Relaxed crystal structures

Ta4NbGeB2 (I4/mcm), relaxed in r2SCAN:
{"group": "I4/mcm", "cell": {"a": 6.256, "c": 11.605}, "sites": [["Ta", "16l", 0.1668, 0.6668, 0.1368], ["Nb", "4c", 0, 0, 0], ["Ge", "4a", 0, 0, 0.25], ["B", "8h", 0.3828, 0.8828, 0]]}

Ta4ZnB (P4/mcc), relaxed in r2SCAN:
{"group": "P4/mcc", "cell": {"a": 6.029, "c": 4.967}, "sites": [["Ta", "8m", 0.1816, 0.3613, 0], ["Zn", "2a", 0, 0, 0.25], ["B", "2c", 0.5, 0.5, 0.25]]}

Ta3BeB3 (Imm2), relaxed in r2SCAN:
{"group": "Imm2", "cell": {"a": 3.171, "b": 3.284, "c": 14.305}, "sites": [["Ta", "2a", 0, 0, 0], ["Ta", "2a", 0, 0, 0.3735], ["Ta", "2b", 0, 0.5, 0.6839], ["Be", "2b", 0, 0.5, 0.25], ["B", "2a", 0, 0, 0.5514], ["B", "2a", 0, 0, 0.8231], ["B", "2b", 0, 0.5, 0.119]]}

Ta3BeB3 (Cmcm), relaxed in r2SCAN:
{"group": "Cmcm", "cell": {"a": 3.269, "b": 8.502, "c": 10.91}, "sites": [["Ta", "4c", 0, 0.0023, 0.25], ["Ta", "8f", 0, 0.2934, 0.102], ["Be", "4a", 0, 0, 0], ["B", "4c", 0, 0.7124, 0.25], ["B", "8f", 0, 0.4105, 0.607]]}
